Relaxed surfaces of La3AlO6 (Cmc21)

Miller indices refer to the conventional cell with roughly a = 9.4 Å, b = 11.8 Å, c = 5.6 Å. A slab's termination, or an adsorbate's site, needn't be the most stable one. Unless it was free, the lattice is the bulk crystal's, which may come from another functional.

A (110) slab (2 Al, 6 La and 12 O atoms), relaxed in RPBE with the first 10 atoms held:
20
Lattice="5.6908 0 0 0 7.6523 0 0 0 22.2767" pbc="T T F"
La 5.495 2.825 9.665
O 4.156 0.832 9.866
O 1.311 1.05 10.039
O 1.559 4.533 10.449
La 0.02 6.671 10.36
O 4.404 3.119 11.828
La 2.865 0.982 11.917
O 4.156 6.603 12.238
O 1.311 6.82 12.411
La 2.65 4.828 12.611
O 2.019 3.098 8.1
La 2.565 0.788 8.186
O 1.802 6.32 8.314
Al 2.486 4.706 8.883
O 4.253 4.856 9.19
O 1.407 2.797 13.087
Al 5.331 2.947 13.394
O 4.647 1.332 13.962
La 5.41 6.864 14.091
O 4.865 4.554 14.177

A (110) slab with H added as an adsorbate (2 Al, 1 H, 6 La and 12 O atoms, net moment 0.7 μB), relaxed in RPBE with the first 10 atoms held:
21
Lattice="5.6908 0 0 0 7.6523 0 0 0 22.2767" pbc="T T F"
O 2.019 3.098 6.85
La 2.565 0.788 6.936
O 1.802 6.32 7.064
Al 2.486 4.706 7.633
O 4.253 4.856 7.94
La 5.495 2.825 8.415
O 4.156 0.832 8.616
O 1.311 1.05 8.789
La 0.02 6.671 9.11
O 1.559 4.533 9.199
O 4.447 3.036 10.63
La 2.885 0.974 10.796
O 4.207 6.562 11.038
La 2.707 4.708 11.189
O 1.313 6.788 11.246
O 1.474 2.712 11.797
Al 5.432 2.74 12.113
O 4.708 1.262 12.759
La 5.488 6.847 12.935
O 4.94 4.226 13.12
H 4.572 3.987 13.988

A (110) slab with H added as an adsorbate (2 Al, 1 H, 6 La and 12 O atoms, net moment 0.5 μB), relaxed in RPBE with the first 10 atoms held:
21
Lattice="5.6908 0 0 0 7.6523 0 0 0 22.2767" pbc="T T F"
O 2.019 3.098 6.85
La 2.565 0.788 6.936
O 1.802 6.32 7.064
Al 2.486 4.706 7.633
O 4.253 4.856 7.94
La 5.495 2.825 8.415
O 4.156 0.832 8.616
O 1.311 1.05 8.789
La 0.02 6.671 9.11
O 1.559 4.533 9.199
La 2.818 1.023 10.713
O 4.456 2.92 10.66
O 4.201 6.738 11.052
La 2.792 4.75 11.203
O 1.318 6.773 11.241
O 1.507 2.77 11.83
Al 5.477 2.989 12.157
O 4.947 4.518 12.883
La 5.517 6.677 12.946
O 4.818 1.541 13.123
H 4.241 1.823 13.852

A (110) slab (2 Al, 6 La and 12 O atoms), relaxed in RPBE with the first 10 atoms held:
20
Lattice="5.6908 0 0 0 7.6523 0 0 0 22.2767" pbc="T T F"
O 2.019 3.098 6.85
La 2.565 0.788 6.936
O 1.802 6.32 7.064
Al 2.486 4.706 7.633
O 4.253 4.856 7.94
La 5.495 2.825 8.415
O 4.156 0.832 8.616
O 1.311 1.05 8.789
La 0.02 6.671 9.11
O 1.559 4.533 9.199
O 4.396 2.99 10.572
La 2.877 1.033 10.823
O 4.193 6.644 10.959
La 2.741 4.67 11.228
O 1.376 6.76 11.41
O 1.401 2.764 11.846
Al 5.329 2.878 12.173
O 4.626 1.303 12.746
O 4.792 4.464 12.886
La 5.387 6.766 12.874

A (131) slab (8 Al, 24 La and 48 O atoms), relaxed in r2SCAN with the first 33 atoms held:
80
Lattice="9.403 0 0 -1.2862 10.8564 0 0 0 27.237" pbc="T T F"
Al -0.968 9.207 11.325
O 3.157 7.832 11.431
La 1.875 1.677 11.604
O 8.898 2.131 11.763
O 8.134 7.545 11.912
La 5.521 7.622 11.87
La 6.954 0.623 12.336
La 2.264 5.772 12.287
Al 8.237 3.679 12.367
O 4.641 5.438 12.4
O -0.057 10.228 12.454
O 4.367 1.431 12.738
La 2.39 9.628 12.78
O 0.032 4.735 13.14
O 4.689 9.477 13.15
O 6.815 3.185 13.323
O 1.502 7.673 13.914
O 2.025 2.23 14.063
O 6.172 7.083 14.119
La 8.533 6.856 14.207
Al 3.698 1.678 14.372
O 7.822 0.303 14.478
La 5.255 5.004 14.651
O 2.874 5.458 14.81
La 0.784 0.093 14.917
O 3.397 0.016 14.96
La 5.643 9.1 15.334
La 0.931 3.951 15.383
Al 2.213 7.006 15.414
O 8.02 8.765 15.447
O 4.608 2.699 15.501
La 7.055 2.099 15.827
O 7.747 4.759 15.785
O 8.766 0.48 7.955
O 3.68 1.223 7.966
O 3.391 6.58 8.101
La 1.717 0.247 8.277
O -0.201 4.458 8.438
Al 4.909 6.048 8.649
La 6.293 9.602 8.701
O 4.055 9.767 8.702
La 2.195 4.297 8.831
O 4.862 4.418 9.07
O 6.17 7.122 9.117
Al 4.684 0.501 9.214
La 8.275 2.517 9.209
O 1.175 2.114 9.34
La 2.279 8.231 9.39
O -0.275 8.955 9.627
La 8.447 6.193 9.82
O 6.061 1.366 9.964
O 1.337 6.154 10.063
O 2.045 10.741 10.267
O 7.514 4.332 10.859
O 2.77 3.755 10.985
O 6.772 9.769 10.955
La 5.151 3.475 11.272
O -0.026 1.916 16.165
O 0.764 6.375 16.19
O 3.422 8.038 16.16
O 6.277 0.122 16.91
O 5.348 5.587 17.007
O 0.18 10.488 17.12
Al 7.024 5.016 17.401
La 2.535 10.278 17.52
O 1.593 3.729 17.583
O 6.148 8.551 17.611
La -0.927 8.543 17.823
O 6.581 3.352 17.868
La 4.12 3.488 18.043
La 0.814 1.485 18.327
Al 5.696 10.153 18.343
O 8.038 6.08 18.377
La 4.223 7.31 18.393
O 3.133 1.428 18.517
O 1.512 7.999 18.468
La 1.006 5.775 18.608
O 7.292 10.668 18.846
O 4.225 9.595 19.114
O 3.286 5.357 19.153

A (221) slab (8 Al, 24 La and 48 O atoms), relaxed in r2SCAN with the first 34 atoms held:
80
Lattice="7.526 0 0 1.6969 13.4485 0 0 0 28.539" pbc="T T F"
O 8.394 12.844 12.201
O 4.138 3.269 12.281
O 1.373 2.849 12.53
La 4.744 0.628 12.743
O 7.85 6.1 12.701
Al 6.391 7.135 12.658
O 2.525 9.124 12.751
La 6.729 3.851 12.957
O 5.085 6.042 13.186
La 8.244 10.661 13.194
La 0.979 0.424 13.426
La 2.494 6.896 13.444
Al 2.832 3.229 13.493
O 6.571 8.687 13.497
La 4.479 10.12 13.658
O 6.501 1.673 13.869
O 6.135 12.001 13.967
O 2.722 11.572 14.156
O 3.088 1.674 14.338
O 2.652 4.626 14.572
O 6.698 4.121 15.274
O 4.138 7.995 15.354
O 1.373 7.575 15.604
Al 6.391 11.86 15.731
O 0.828 0.401 15.824
La 4.744 5.354 15.816
O 7.85 10.826 15.774
La 6.729 8.577 16.03
La 6.547 1.938 16.268
O 5.085 10.768 16.259
La 0.979 5.15 16.499
La 2.494 11.622 16.518
Al 2.832 7.955 16.567
O 6.571 13.413 16.57
O 4.608 3.233 9.128
O 8.37 8.183 9.179
O 7.651 1.689 9.39
O 6.096 11.836 9.544
O 3.011 11.575 9.627
Al 6.118 2.556 9.782
La 6.522 9.439 9.792
O 2.23 4.394 9.874
La 8.391 12.808 9.897
La 2.437 2.206 10.076
La 8.229 6.028 10.175
La 2.606 9.251 10.359
Al 4.547 11.942 10.438
O 5.337 1.186 10.612
O 6.612 4.111 10.611
La 4.349 5.11 10.552
O 6.095 7.334 10.904
O 8.196 10.363 10.901
O 2.724 6.863 11.115
O 4.752 10.368 11.36
O 4.298 13.401 11.474
La 2.829 1.394 16.637
O 4.413 3.36 17.021
O 6.581 6.377 17.077
O 1.018 2.849 17.29
O 3.03 6.396 17.427
O 2.66 9.242 17.776
O 4.011 12.811 18.428
O 6.432 8.771 18.533
O 8.791 12.178 18.475
Al 4.624 3.325 18.797
La 4.799 10.492 18.799
O 6.105 2.336 18.895
O 0.926 5.061 19.153
La 5.361 0.048 19.269
O 3.286 2.285 19.307
La 6.64 6.564 19.341
La 0.931 2.591 19.546
O 4.752 4.945 19.566
La 2.73 6.279 19.65
La 8.446 9.917 19.55
Al 2.651 12.607 19.559
O 6.585 11.364 19.946
O 2.943 11.001 20.243
O 0.224 0.526 20.329
O 1.035 7.662 20.271

A (021) slab (6 Al, 18 La and 36 O atoms), relaxed in r2SCAN with the first 24 atoms held:
60
Lattice="9.3669 0 0 -4.6835 8.1536 0 0 0 27.8688" pbc="T T F"
La 0 1.044 11.914
O -1.489 2.93 11.893
O 1.489 2.93 11.893
O 4.683 3.603 11.903
La 0 4.801 12.221
O -1.377 7.024 12.232
O 1.377 7.024 12.232
Al 4.683 0.008 12.31
O 4.683 6.625 12.315
O 4.683 1.058 13.74
La 2.876 2.842 13.817
La 6.491 2.842 13.817
O 1.377 0.957 14.135
O 7.99 0.957 14.135
O -1.489 4.696 14.103
O 1.489 4.696 14.103
La -2.876 6.623 14.1
La 2.876 6.623 14.1
O 4.683 4.677 14.776
Al 0 0.986 15.276
La 0 4.941 15.987
O -1.489 6.827 15.966
O 1.489 6.827 15.966
O 4.683 7.5 15.976
O -3.231 7.115 7.844
O 3.231 7.115 7.844
La 4.683 5.331 7.953
La 0 0.829 8.131
O -1.392 3.144 8.245
O 1.392 3.144 8.245
O 4.683 3.11 8.536
Al 0 4.04 8.58
O 0 5.463 9.543
La -1.933 7.064 9.764
La 1.933 7.064 9.764
O 1.435 0.774 10.002
O 7.932 0.774 10.002
La 2.935 2.689 9.991
La 6.432 2.689 9.991
O 3.316 5.242 10.099
O 6.051 5.242 10.099
O 4.683 0.7 10.63
Al 4.683 5.229 11.238
O 3.296 2.759 16.347
O 6.071 2.759 16.347
O 0 2.385 16.403
Al 4.683 3.905 16.392
La 4.683 0.57 16.483
O 4.683 5.06 17.705
La -2.974 6.779 17.826
La 2.974 6.779 17.826
O 3.071 0.454 18.219
O 6.296 0.454 18.219
La 1.743 2.194 18.222
La 7.624 2.194 18.222
O -1.425 4.959 18.314
O 1.425 4.959 18.314
O 0 0.371 18.502
Al 0 4.623 19.172
O 0 3.061 19.797

A (312) slab (10 Al, 30 La and 60 O atoms), relaxed in r2SCAN with the first 39 atoms held:
100
Lattice="9.403 0 0 0.663 16.0592 0 0 0 25.7212" pbc="T T F"
Al 7.726 10.918 11.271
La 2.449 3.567 11.687
O 3.347 5.943 11.721
O 9.399 11.385 11.697
O 6.006 0.885 11.94
La 8.619 0.95 11.999
La 6.27 14.55 12.012
O 1.581 1.433 12.06
O 2.07 9.272 12.104
La 4.369 9.67 12.13
O 8.142 6.867 12.155
O 8.631 14.705 12.199
La 1.116 7.08 12.436
O 4.609 12.389 12.369
La 7.528 4.594 12.455
Al 3.187 13.452 12.536
O 5.036 3.441 12.58
O 6.816 10.169 12.597
O 3.898 15.086 12.694
O 0.505 4.586 12.936
Al 5.705 1.968 13.331
La 1.09 10.677 13.747
O 7.378 2.435 13.757
O 1.989 13.053 13.781
O 4.648 7.995 14
La 4.249 5.601 14.071
La 7.261 8.06 14.059
O 9.625 8.543 14.12
O 0.049 0.322 14.164
La 2.348 0.721 14.19
O 6.784 13.977 14.215
O 6.61 5.756 14.259
O 2.588 3.44 14.429
La 6.169 11.704 14.515
La 9.16 14.19 14.496
Al 1.166 4.503 14.596
O 3.678 10.551 14.64
O 4.795 1.22 14.657
O 1.877 6.137 14.754
O 9.419 2.809 7.831
O 4.795 3.278 7.893
La 9.045 0.64 7.967
La 2.699 2.783 7.951
O 2.17 8.762 8.01
O 5.448 11.135 8.016
O 1.947 0.605 8.056
La 7.695 11.693 8.164
O 7.892 14.105 8.291
La 4.33 8.959 8.409
La 1.54 6.524 8.472
O 6.711 0.815 8.696
O 8.666 5.59 8.719
O 9.839 11.876 8.762
Al 6.769 15.301 8.771
O 3.79 6.571 8.882
Al 9.172 3.947 9.164
O 1.503 4.291 9.561
O 5.337 14.826 9.593
La 4.551 12.446 9.723
La 5.777 2.834 9.794
O 7.933 9.848 9.817
La 1.168 9.945 9.916
O 3.467 2.166 10.048
La 7.599 7.278 9.991
O 3.575 10.41 10.003
O 0.774 15.858 10.029
O 0.59 7.642 10.158
La 2.507 0.039 10.323
La 9.663 13.537 10.419
O 8.251 3.152 10.464
O 6.024 5.409 10.549
Al 4.542 6.374 10.471
O 6.983 12.358 10.496
O 5.219 8.06 10.553
O 2.601 13.521 10.833
O 8.49 11.645 14.94
Al 4.295 9.066 15.367
O 9.236 4.158 15.694
O 6.007 9.513 15.742
La 8.463 1.677 15.873
La 2.905 12.549 16.077
O 3.274 14.955 16.058
O 8.126 15.634 16.118
O 4.861 4.914 16.239
La 1.214 7.966 16.219
O 1.215 10.348 16.17
La 5.972 15.057 16.187
O 5.209 12.809 16.325
La 7.201 5.062 16.405
La 4.409 2.745 16.523
Al 9.285 11.464 16.543
O 1.445 1.4 16.63
O 3.402 8.337 16.635
O 0.728 12.997 16.647
O 8.034 7.507 16.68
O 6.649 2.875 16.896
Al 2.475 0.186 17.179
O 4.024 0.61 17.732
La 6.887 9.111 17.73
O 8.243 10.702 17.729

A (201) slab (6 Al, 18 La and 36 O atoms), relaxed in r2SCAN with the first 22 atoms held:
60
Lattice="9.403 0 0 2.0212 9.1832 0 0 0 26.171" pbc="T T F"
O 4.795 0.642 11.146
O 2.588 2.857 11.422
La 4.249 5.042 11.559
Al 1.166 3.855 11.823
O 6.61 5.152 11.776
O 4.648 7.392 12.026
La 7.261 7.442 12.098
O 1.877 5.411 12.344
O 9.625 7.899 12.266
La 8.472 0.879 12.381
O 9.371 3.186 12.948
O 1.656 0.555 13.224
La 4.148 1.708 13.36
O 4.762 3.99 13.577
Al 4.347 8.135 13.625
O 6.529 1.592 13.827
La 7.139 4.134 13.899
O 8.094 6.344 14.067
O 6.02 8.495 14.145
La 10.393 6.727 14.182
O 3.436 7.109 14.749
O 8.612 0.14 15.025
O 6.24 5.611 8.081
La 7.652 7.836 8.097
O 9.984 7.924 8.145
O 6.002 0.844 8.46
La 8.617 0.823 8.567
O 1.494 1.574 8.621
Al 4.832 6.435 8.59
O 5.267 8.055 8.868
La 2.638 3.369 9.06
O 3.359 5.778 9.173
O 4.991 3.268 9.844
La 7.47 4.401 9.849
Al 5.712 1.652 10.008
O 8.191 6.687 9.957
O 9.995 4.273 10.134
La 10.524 6.815 10.326
O 7.441 1.998 10.397
O 2.086 9.011 10.402
La 2.348 0.223 10.642
La 0.848 2.296 15.334
Al 7.16 1.066 15.422
O 3.241 2.365 15.382
O 1.234 4.608 15.607
O 7.875 2.637 15.885
La 3.867 4.66 16.013
O 6.288 5.079 15.974
La 7.219 7.345 16.113
O 5.862 0.509 16.44
O 9.717 7.111 16.415
La 2.9 8.113 16.927
Al 10.223 5.561 17.104
O 1.386 1.176 17.231
O 5.271 8.127 17.207
La 3.747 1.248 17.396
O 2.499 5.91 17.589
O 4.753 3.344 17.728
La 7.045 3.735 17.712
O 8.864 4.953 17.998

A (110) slab (4 Al, 12 La and 24 O atoms), relaxed in r2SCAN with the first 20 atoms held:
40
Lattice="5.637 7.526 0 -5.637 7.526 0 0 0 22.2194" pbc="T T F"
La -0.202 2.782 8.397
La -0.202 10.308 8.397
O -1.531 8.354 8.615
O 4.106 8.354 8.615
O -4.349 8.551 8.771
O 1.288 8.551 8.771
La 0 6.547 9.08
La 0 14.073 9.08
O 1.544 4.438 9.164
O 1.544 11.964 9.164
O -1.274 3.088 10.554
La -2.819 8.505 10.637
La 2.818 8.505 10.637
O -1.274 10.614 10.554
O -1.531 6.501 10.946
O 4.106 6.501 10.946
O -4.349 6.698 11.103
O 1.288 6.698 11.103
La -3.02 4.744 11.321
La 2.617 4.744 11.321
O 2.003 3.049 6.856
La -3.091 8.29 6.936
La 2.546 8.29 6.936
O 2.003 10.575 6.856
O -3.895 6.198 7.075
O 1.742 6.198 7.075
Al -3.188 4.629 7.628
Al 2.449 4.629 7.628
O -1.451 4.808 7.935
O -1.451 12.334 7.935
O 1.368 2.718 11.784
O 1.368 10.244 11.783
Al -0.369 2.897 12.089
Al -0.369 10.423 12.089
O -1.076 8.854 12.641
O 4.561 8.854 12.642
La -0.272 6.763 12.782
La -0.272 14.289 12.782
O -0.815 4.478 12.86
O -0.814 12.004 12.86

A (110) slab (4 Al, 12 La and 24 O atoms), relaxed in r2SCAN with the first 12 atoms held:
40
Lattice="5.637 7.526 0 -5.637 7.526 0 0 0 22.2194" pbc="T T F"
O 2.003 3.049 6.858
La -3.091 8.29 6.938
La 2.546 8.29 6.938
O 2.003 10.575 6.858
O -3.895 6.198 7.077
O 1.742 6.198 7.077
Al -3.188 4.629 7.63
Al 2.449 4.629 7.63
O -1.451 4.808 7.937
O -1.451 12.334 7.937
La -0.202 2.782 8.398
La -0.202 10.308 8.398
O -1.392 8.291 8.31
O 4.245 8.291 8.31
O -4.289 8.465 8.867
O 1.348 8.465 8.867
La 0.037 6.44 8.974
La 0.037 13.966 8.974
O 1.492 4.461 9.153
O 1.492 11.987 9.153
O -1.29 2.868 10.484
O -1.29 10.394 10.484
O -1.469 6.488 10.849
O 4.168 6.488 10.849
La -2.819 8.469 10.768
La 2.818 8.468 10.768
La -2.92 4.557 11.183
La 2.717 4.557 11.183
O -4.225 6.577 11.44
O 1.412 6.577 11.44
O 1.358 2.663 11.757
O 1.359 10.189 11.757
Al -0.375 2.77 12.068
Al -0.375 10.296 12.068
O -1.079 8.767 12.654
O 4.558 8.767 12.654
O -0.93 4.322 12.762
La -0.319 6.609 12.792
O -0.93 11.848 12.762
La -0.319 14.135 12.792
